Relaxed structures: Cc Cu2SnS3(010) on P-4m2 Si3Ge(112) [diamond structure (110)]

2 cells of Cu2SnS3(010) on 2 of Si3Ge(112), with [101] along [11-1]; the film is strained by +1.6% and +1.0% in the plane and −1.0% along its normal. The learned potential PET-MAD placed the film on the substrate, for up to three pairs of terminations. DFT then relaxed up to 6 Å on each side of the interface, with the rest of the substrate held and the rest of the film rigid, and the same atoms of each slab alone.

The interface (32 Cu, 24 Ge, 8 H, 48 S, 72 Si and 16 Sn atoms), relaxed in r2SCAN+rVV10:
200
Lattice="0 7.7543 0 -10.9406 0 0 0 0 60.48" pbc="T T F"
H -7.36 1.839 7.586
H -1.89 1.839 7.586
H -10.412 3.796 7.571
H -4.942 3.796 7.571
H -7.316 5.804 7.555
H -1.846 5.804 7.555
H -10.456 7.722 7.598
H -4.986 7.722 7.598
Si -8.218 1.865 8.812
Si -2.747 1.865 8.812
Si -9.533 3.798 8.779
Si -4.063 3.798 8.779
Ge -8.224 5.775 8.796
Ge -2.754 5.775 8.796
Si -9.588 7.719 8.815
Si -4.117 7.719 8.815
Si -6.826 1.853 10.699
Si -1.355 1.853 10.699
Ge -10.935 3.818 10.708
Ge -5.465 3.818 10.708
Si -6.844 5.774 10.734
Si -1.374 5.774 10.734
Si -5.474 7.686 10.727
Si -0.004 7.686 10.727
Si -9.567 7.663 12.631
Si -4.096 7.663 12.631
Ge -8.206 1.874 12.651
Ge -2.736 1.874 12.651
Si -9.575 3.836 12.674
Si -4.104 3.836 12.674
Si -8.204 5.747 12.655
Si -2.733 5.747 12.655
Si -6.838 1.885 14.607
Si -1.368 1.885 14.607
Si -5.47 3.805 14.588
Si 0 3.805 14.588
Si -6.838 5.724 14.568
Si -1.368 5.724 14.568
Ge -5.47 7.682 14.588
Ge 0 7.682 14.588
Si -8.205 1.875 16.526
Si -2.735 1.875 16.526
Si -9.573 3.794 16.507
Si -4.103 3.794 16.507
Ge -8.205 5.752 16.526
Ge -2.735 5.752 16.526
Si -9.573 7.71 16.545
Si -4.103 7.71 16.545
Si -6.838 1.865 18.445
Si -1.368 1.865 18.445
Ge -5.47 3.823 18.465
Ge 0 3.823 18.465
Si -6.838 5.781 18.484
Si -1.368 5.781 18.484
Si -5.47 7.7 18.465
Si 0 7.7 18.465
Ge -8.205 1.893 20.403
Ge -2.735 1.893 20.403
Si -9.573 3.851 20.423
Si -4.103 3.851 20.423
Si -8.205 5.77 20.403
Si -2.735 5.77 20.403
Si -9.573 7.69 20.384
Si -4.103 7.69 20.384
Si -5.47 3.841 22.342
Si 0 3.841 22.342
Si -6.838 5.76 22.323
Si -1.368 5.76 22.323
Ge -5.47 7.718 22.342
Ge 0 7.718 22.342
Si -6.838 1.922 22.361
Si -1.368 1.922 22.361
Si -8.205 1.911 24.28
Si -2.735 1.911 24.28
Si -9.573 3.831 24.261
Si -4.103 3.831 24.261
Ge -8.205 5.789 24.28
Ge -2.735 5.789 24.28
Si -9.573 7.746 24.3
Si -4.103 7.746 24.3
Si -6.848 1.881 26.218
Si -1.377 1.894 26.216
Ge -10.936 3.842 26.211
Ge -5.486 3.843 26.196
Si -5.467 7.726 26.213
Si -0.014 7.724 26.196
Si -6.84 5.811 26.253
Si -1.371 5.795 26.256
Si -4.085 3.861 28.12
Si -9.558 7.702 28.083
Ge -8.215 1.925 28.197
Ge -2.747 1.88 28.192
Si -9.611 3.869 28.185
Si -8.216 5.767 28.183
Si -2.751 5.803 28.188
Si -4.152 7.698 28.155
Si -5.53 3.848 29.966
Ge -0.065 7.714 29.968
Si -6.741 1.823 30.098
Si -1.276 2.02 30.092
Si -1.311 5.673 30.08
Si -6.779 5.851 30.076
Si -10.768 3.859 30.216
Ge -5.277 7.699 30.251
Cu -9.29 3.852 31.933
S -2.345 1.844 32.041
S -7.832 1.99 32.044
Sn -3.913 3.839 31.99
S -7.819 5.687 32.045
S -2.357 5.841 32.049
Sn -9.352 7.703 31.995
Cu -3.732 7.725 32.011
S -10.607 3.828 33.797
S -5.14 7.71 33.803
Cu -6.368 1.905 33.856
Cu -0.906 1.891 33.881
Cu -6.376 5.766 33.876
Cu -0.885 5.776 33.861
S -5.133 3.841 34.049
S -10.602 7.72 34.041
Sn -3.668 0.072 35.696
S -7.807 1.801 35.697
Sn -9.138 3.948 35.693
S -2.335 5.68 35.694
S -2.233 2.018 35.752
Cu -3.67 3.797 35.827
S -7.704 5.896 35.751
Cu -9.144 7.673 35.824
S -10.461 0.064 37.699
Cu -0.97 1.851 37.655
S -4.991 3.941 37.699
Cu -6.44 5.728 37.655
Sn -6.413 1.989 37.797
S -10.535 3.736 37.765
Sn -0.943 5.866 37.797
S -5.065 7.613 37.765
S -2.408 1.902 39.45
S -7.879 5.779 39.45
Cu -3.635 3.841 39.548
Cu -9.106 7.718 39.548
Cu -9.104 3.844 39.596
Cu -3.633 7.721 39.596
S -7.884 1.9 39.699
S -2.414 5.777 39.699
S -4.991 0.066 41.445
Sn -0.941 1.989 41.355
S -5.064 3.739 41.385
S -10.461 3.943 41.445
Sn -6.412 5.866 41.355
S -10.534 7.616 41.385
Cu -6.436 1.856 41.485
Cu -0.966 5.734 41.485
Cu -9.175 3.79 43.329
Cu -3.705 7.667 43.329
S -2.33 1.797 43.439
S -7.726 2.003 43.374
S -7.8 5.674 43.439
S -2.255 5.88 43.374
Sn -9.148 0.05 43.472
Sn -3.678 3.927 43.472
S -10.614 3.84 45.124
S -5.144 7.717 45.124
Cu -6.37 1.902 45.223
Cu -0.9 5.779 45.223
Cu -0.898 1.905 45.27
Cu -6.369 5.782 45.27
S -5.149 3.838 45.374
S -10.619 7.715 45.374
Sn -3.677 0.051 47.029
Sn -9.147 3.928 47.029
S -7.799 1.8 47.059
S -2.256 2.005 47.12
S -2.329 5.677 47.059
S -7.726 5.882 47.12
Cu -3.701 3.795 47.159
Cu -9.171 7.672 47.159
S -10.466 0.064 49.029
S -4.995 3.941 49.029
Cu -0.984 1.849 49.057
Sn -6.43 1.999 49.149
S -10.549 3.741 49.1
Cu -6.454 5.726 49.057
Sn -0.96 5.876 49.149
S -5.079 7.618 49.1
S -2.487 1.917 50.818
S -7.957 5.794 50.818
S -7.922 1.886 51.033
Cu -9.174 3.835 50.999
Cu -3.793 3.854 50.994
S -2.452 5.763 51.033
Cu -9.263 7.731 50.994
Cu -3.703 7.713 50.999
Cu -6.035 1.874 52.261
Sn -0.588 1.853 52.278
Sn -6.058 5.73 52.278
Cu -0.564 5.752 52.261
S -4.995 0.01 52.9
S -10.466 3.887 52.9
S -5.001 3.718 52.956
S -10.471 7.595 52.956

The strained slab of Cc Cu2SnS3(010) alone (32 Cu, 48 S and 16 Sn atoms), relaxed in r2SCAN+rVV10:
96
Lattice="0 7.7543 0 -10.9406 0 0 0 0 34.56" pbc="T T F"
S -2.284 1.761 6.74
S -7.755 5.632 6.738
S -7.744 1.969 6.794
S -2.274 5.854 6.792
Cu -8.795 3.808 7.417
Cu -3.325 7.692 7.417
Sn -3.28 3.798 7.472
Sn -8.745 7.668 7.48
Cu -6.438 1.903 8.675
Cu -1.053 1.928 8.669
S -10.67 3.827 8.667
Cu -6.526 5.811 8.667
Cu -0.97 5.773 8.674
S -5.2 7.708 8.667
S -5.234 3.864 8.866
S -10.706 7.736 8.865
Sn -3.7 0.065 10.551
S -7.831 1.81 10.597
Cu -3.741 3.791 10.619
Sn -9.171 3.942 10.55
S -2.361 5.686 10.597
Cu -9.212 7.669 10.616
S -2.27 2.01 10.654
S -7.74 5.888 10.654
Cu -0.977 1.848 12.526
Cu -6.447 5.725 12.526
S -10.468 0.061 12.571
S -10.542 3.732 12.636
S -4.997 3.938 12.571
S -5.072 7.61 12.636
Sn -6.42 1.985 12.668
Sn -0.95 5.863 12.668
S -2.415 1.898 14.321
S -7.886 5.775 14.321
Cu -3.642 3.837 14.42
Cu -9.113 7.714 14.42
Cu -9.111 3.841 14.467
Cu -3.64 7.718 14.467
S -7.891 1.896 14.57
S -2.421 5.773 14.57
Sn -0.948 1.986 16.226
Sn -6.419 5.863 16.226
S -4.998 0.063 16.317
S -5.071 3.735 16.256
S -10.468 3.94 16.317
S -10.541 7.612 16.256
Cu -6.443 1.853 16.356
Cu -0.973 5.73 16.356
S -7.733 1.999 18.245
Cu -9.182 3.786 18.201
S -2.262 5.877 18.245
Cu -3.712 7.663 18.201
Sn -9.155 0.047 18.343
S -2.337 1.794 18.311
Sn -3.685 3.924 18.343
S -7.807 5.671 18.311
S -10.621 3.837 19.996
S -5.15 7.714 19.996
Cu -6.377 1.899 20.094
Cu -0.905 1.902 20.142
Cu -6.375 5.779 20.142
Cu -0.907 5.776 20.094
S -5.156 3.835 20.245
S -10.626 7.712 20.245
Sn -3.683 0.047 21.901
S -7.806 1.797 21.93
Sn -9.154 3.924 21.901
S -2.336 5.674 21.93
S -2.263 2.001 21.991
Cu -3.708 3.792 22.031
S -7.733 5.879 21.991
Cu -9.178 7.669 22.031
S -10.472 0.06 23.9
Cu -0.99 1.846 23.928
S -5.002 3.938 23.9
Cu -6.461 5.723 23.928
Sn -6.437 1.996 24.02
S -10.556 3.738 23.971
Sn -0.967 5.873 24.02
S -5.086 7.615 23.971
S -2.494 1.914 25.689
S -7.964 5.791 25.689
S -7.929 1.882 25.905
Cu -9.181 3.832 25.87
Cu -3.799 3.851 25.865
S -2.459 5.759 25.905
Cu -9.27 7.728 25.865
Cu -3.71 7.709 25.87
Sn -0.595 1.85 27.149
Cu -6.042 1.871 27.132
Sn -6.065 5.727 27.149
Cu -0.571 5.748 27.132
S -5.002 0.007 27.771
S -5.008 3.714 27.828
S -10.473 3.884 27.771
S -10.478 7.591 27.828

The interface (32 Cu, 24 Ge, 8 H, 48 S, 72 Si and 16 Sn atoms), relaxed in r2SCAN+rVV10:
200
Lattice="0 7.7543 0 -10.9406 0 0 0 0 60.48" pbc="T T F"
H -7.36 1.839 6.819
H -1.89 1.839 6.819
H -10.412 3.796 6.805
H -4.942 3.796 6.805
H -7.316 5.804 6.789
H -1.846 5.804 6.789
H -10.456 7.722 6.832
H -4.986 7.722 6.832
Si -8.218 1.865 8.046
Si -2.747 1.865 8.046
Si -9.533 3.798 8.012
Si -4.063 3.798 8.012
Ge -8.224 5.775 8.029
Ge -2.754 5.775 8.029
Si -9.588 7.719 8.048
Si -4.117 7.719 8.048
Si -6.826 1.853 9.933
Si -1.355 1.853 9.933
Ge -10.935 3.818 9.941
Ge -5.465 3.818 9.941
Si -6.844 5.774 9.968
Si -1.374 5.774 9.968
Si -5.474 7.686 9.96
Si -0.004 7.686 9.96
Ge -8.206 1.874 11.884
Ge -2.736 1.874 11.884
Si -9.575 3.836 11.907
Si -4.104 3.836 11.907
Si -8.204 5.747 11.889
Si -2.733 5.747 11.889
Si -9.567 7.663 11.865
Si -4.096 7.663 11.865
Si -6.838 1.885 13.84
Si -1.368 1.885 13.84
Si -5.47 3.805 13.821
Si 0 3.805 13.821
Si -6.838 5.724 13.802
Si -1.368 5.724 13.802
Ge -5.47 7.682 13.821
Ge 0 7.682 13.821
Si -9.573 3.794 15.74
Si -4.103 3.794 15.74
Si -8.205 1.875 15.76
Si -2.735 1.875 15.76
Ge -8.205 5.752 15.76
Ge -2.735 5.752 15.76
Si -9.573 7.71 15.779
Si -4.103 7.71 15.779
Si -6.838 1.865 17.679
Si -1.368 1.865 17.679
Ge -5.47 3.823 17.698
Ge 0 3.823 17.698
Si -6.838 5.781 17.717
Si -1.368 5.781 17.717
Si -5.47 7.7 17.698
Si 0 7.7 17.698
Ge -8.205 1.893 19.637
Ge -2.735 1.893 19.637
Si -8.205 5.77 19.637
Si -2.735 5.77 19.637
Si -9.573 7.69 19.617
Si -4.103 7.69 19.617
Si -9.573 3.851 19.656
Si -4.103 3.851 19.656
Si -6.838 1.922 21.595
Si -1.368 1.922 21.595
Si -5.47 3.841 21.575
Si 0 3.841 21.575
Si -6.838 5.76 21.556
Si -1.368 5.76 21.556
Ge -5.47 7.718 21.575
Ge 0 7.718 21.575
Si -8.205 1.911 23.514
Si -2.735 1.911 23.514
Si -9.573 3.831 23.495
Si -4.103 3.831 23.495
Ge -8.205 5.789 23.514
Ge -2.735 5.789 23.514
Si -9.573 7.746 23.533
Si -4.103 7.746 23.533
Si -1.321 1.883 25.396
Ge -5.532 3.792 25.416
Si -1.317 5.833 25.44
Si -6.933 1.864 25.526
Ge -10.909 3.854 25.491
Si -6.834 5.795 25.46
Si -10.877 7.742 25.467
Si -5.502 7.741 25.462
Ge -2.718 1.868 27.297
Si -4.043 3.848 27.272
Si -2.755 5.79 27.267
Si -8.218 5.798 27.356
Si -4.111 7.698 27.372
Si -9.565 3.883 27.51
Si -9.612 7.695 27.485
Ge -8.175 1.937 27.647
Si -6.677 5.783 29.137
Si -1.274 1.791 29.184
Si -5.303 3.889 29.208
Ge -5.59 0.136 29.273
Si -0.224 3.889 29.259
Si -1.832 5.578 29.376
Ge -0.175 7.429 29.379
Si -6.825 2.126 29.781
Cu -3.401 4.409 30.731
S -2.573 2.002 30.902
S -7.86 5.507 30.926
Cu -9.425 7.044 30.953
S -10.484 4.027 31.4
S -4.905 0.131 31.561
Cu -6.383 1.919 32.147
Sn -0.652 2.067 32.433
S -4.622 3.979 32.543
Sn -6.025 5.956 32.519
Cu -0.168 5.85 32.691
S -10.041 0.207 32.813
Sn -3.295 0.095 34.22
Sn -8.836 4.079 34.188
S -7.099 2.202 34.323
Cu -3.14 4.184 34.302
S -1.639 5.913 34.419
Cu -8.481 0.432 34.477
S -1.792 2.308 34.569
S -7.255 6.222 34.592
S -4.553 4.14 36.149
S -10.027 0.264 36.185
Cu -5.744 2.196 36.248
Cu -0.274 6.073 36.248
Cu -0.272 2.193 36.295
Cu -5.742 6.07 36.295
S -4.522 0.26 36.399
S -9.992 4.137 36.399
Sn -8.52 0.17 38.054
S -1.629 2.094 38.145
S -7.173 2.298 38.084
Sn -3.05 4.048 38.054
S -7.099 5.971 38.145
S -1.702 6.175 38.084
Cu -3.074 0.303 38.184
Cu -8.544 4.181 38.184
Cu -0.344 2.247 40.029
Cu -5.814 6.124 40.029
S -4.364 0.157 40.073
S -9.909 0.362 40.139
S -9.834 4.034 40.073
S -4.438 4.24 40.139
Sn -5.786 2.11 40.171
Sn -0.316 5.987 40.171
S -1.782 2.197 41.824
S -7.252 6.074 41.824
Cu -3.009 0.258 41.922
Cu -8.479 4.135 41.922
Cu -8.477 0.254 41.97
Cu -3.007 4.131 41.97
S -7.257 2.199 42.073
S -1.787 6.076 42.073
Sn -0.315 2.109 43.729
Sn -5.785 5.986 43.729
S -9.835 0.155 43.819
S -4.437 0.36 43.759
S -4.364 4.032 43.819
S -9.908 4.237 43.759
Cu -5.809 2.242 43.859
Cu -0.339 6.119 43.859
Cu -8.549 0.309 45.703
S -7.099 2.096 45.748
Cu -3.079 4.186 45.703
S -1.629 5.973 45.748
Sn -3.051 0.171 45.846
S -1.703 2.301 45.813
Sn -8.521 4.048 45.846
S -7.174 6.178 45.813
S -9.987 0.258 47.499
S -4.517 4.135 47.499
Cu -5.744 2.196 47.597
Cu -0.272 2.193 47.644
Cu -5.742 6.07 47.644
Cu -0.274 6.073 47.597
S -4.522 0.26 47.748
S -9.992 4.137 47.748
Sn -8.528 0.183 49.416
S -1.707 2.055 49.44
Sn -3.058 4.06 49.416
S -7.177 5.932 49.44
Cu -3.078 0.212 49.525
S -7.131 2.283 49.462
Cu -8.548 4.089 49.525
S -1.661 6.16 49.462
Cu -0.035 2.165 50.858
Cu -5.506 6.042 50.858
S -4.484 0.208 51.352
S -9.954 4.085 51.352
S -9.814 0.386 51.51
S -4.344 4.263 51.51
Sn -5.815 2.251 51.651
Sn -0.345 6.128 51.651
Cu -8.441 3.537 52.723
Cu -2.971 7.414 52.723
S -6.924 2.454 53.7
S -1.454 6.332 53.7

The strained slab of Cc Cu2SnS3(010) alone (32 Cu, 48 S and 16 Sn atoms), relaxed in r2SCAN+rVV10:
96
Lattice="0 7.7543 0 -10.9406 0 0 0 0 38.4" pbc="T T F"
S -1.461 2.44 7.44
S -6.931 6.318 7.44
Cu -2.967 3.505 8.451
Cu -8.437 7.382 8.451
Sn -0.357 2.256 9.495
Sn -5.827 6.133 9.495
S -4.347 0.392 9.644
S -9.818 4.269 9.644
S -9.959 0.215 9.798
S -4.489 4.092 9.798
Cu -5.499 2.179 10.305
Cu -0.029 6.057 10.305
Cu -8.552 0.189 11.62
Cu -3.082 4.066 11.62
Sn -3.038 0.173 11.728
S -7.173 2.027 11.707
S -1.648 2.28 11.685
Sn -8.508 4.051 11.728
S -1.703 5.904 11.707
S -7.119 6.157 11.685
S -9.99 0.238 13.418
S -4.519 4.115 13.418
Cu -5.721 2.18 13.491
Cu -0.248 2.177 13.538
Cu -5.719 6.054 13.538
Cu -0.25 6.057 13.491
S -4.499 0.244 13.642
S -9.969 4.121 13.642
Sn -8.497 0.154 15.297
S -7.149 2.282 15.327
Sn -3.027 4.031 15.297
S -1.679 6.159 15.327
Cu -3.051 0.287 15.427
S -1.606 2.077 15.388
Cu -8.521 4.164 15.427
S -7.076 5.955 15.388
S -4.341 0.141 17.316
Cu -0.32 2.231 17.272
S -9.811 4.018 17.316
Cu -5.791 6.108 17.272
S -9.886 0.346 17.381
Sn -5.763 2.093 17.414
S -4.415 4.223 17.381
Sn -0.293 5.97 17.414
S -1.759 2.18 19.067
S -7.229 6.058 19.067
Cu -8.454 0.238 19.213
Cu -2.986 0.241 19.165
Cu -8.456 4.119 19.165
Cu -2.984 4.115 19.213
S -7.234 2.182 19.316
S -1.764 6.06 19.316
S -4.414 0.343 21.002
Sn -0.292 2.093 20.972
S -9.884 4.221 21.002
Sn -5.762 5.97 20.972
S -9.811 0.139 21.062
Cu -5.786 2.226 21.102
S -4.341 4.016 21.062
Cu -0.316 6.103 21.102
Cu -8.526 0.292 22.946
Cu -3.055 4.17 22.946
S -7.076 2.079 22.991
S -1.606 5.956 22.991
Sn -3.028 0.155 23.088
S -1.68 2.285 23.056
Sn -8.498 4.032 23.088
S -7.15 6.162 23.056
S -9.964 0.242 24.741
S -4.494 4.119 24.741
Cu -5.721 2.18 24.84
Cu -0.25 6.057 24.84
Cu -0.248 2.177 24.887
Cu -5.719 6.054 24.887
S -4.499 0.244 24.991
S -9.969 4.121 24.991
Sn -8.505 0.166 26.659
S -1.684 2.038 26.683
S -7.108 2.267 26.705
Sn -3.035 4.044 26.659
S -7.154 5.916 26.683
S -1.638 6.144 26.705
Cu -3.055 0.196 26.767
Cu -8.525 4.073 26.767
Cu -0.012 2.149 28.1
Cu -5.482 6.026 28.1
S -4.461 0.192 28.595
S -9.931 4.069 28.595
S -9.791 0.37 28.753
S -4.321 4.247 28.753
Sn -5.792 2.235 28.894
Sn -0.322 6.112 28.894
Cu -8.418 3.521 29.966
Cu -2.948 7.398 29.966
S -6.901 2.438 30.942
S -1.431 6.315 30.942
